Relaxed surfaces of SbSeO3F3 (P-1)

Miller indices refer to the conventional cell with roughly a = 5.4 Å, b = 5.4 Å, c = 10.0 Å, alpha = 88.5°, beta = 98.6°, gamma = 120.0°. A slab's termination, or an adsorbate's site, needn't be the most stable one. Unless it was free, the lattice is the bulk crystal's, which may come from another functional.

A (001) slab (12 F, 12 O, 4 Sb and 4 Se atoms), relaxed in r2SCAN+rVV10:
32
Lattice="5.3991 0 0 -2.713 4.7015 0 0 0 30.677" pbc="T T F"
F 0.995 0.546 7.212
F 3.631 1.078 7.195
F 0.061 3.234 7.178
Sb 2.475 0.043 8.276
Se 2.468 3.162 8.529
O 2.232 1.682 9.403
O -1.525 3.698 9.391
O 1.307 4.125 9.38
O 4.286 1.434 11.962
O 2.501 3.701 12.004
O -0.079 4.14 11.999
Se 1.338 4.665 12.853
Sb -1.355 3.067 13.1
F 2.874 2.001 14.14
F 0.143 2.537 14.122
F -1.666 4.536 14.254
F 3.328 0.134 16.423
F -1.213 2.669 16.537
F 1.518 2.133 16.555
Sb 3.016 1.604 17.577
Se 0.323 0.006 17.824
O 1.74 0.53 18.678
O 4.559 0.969 18.673
O 2.774 3.237 18.715
O 0.355 0.546 21.297
O 3.186 0.973 21.286
O -0.571 2.988 21.274
Se -0.807 1.509 22.148
Sb -0.814 4.627 22.401
F 1.6 1.436 23.499
F -1.97 3.593 23.482
F 0.667 4.125 23.465
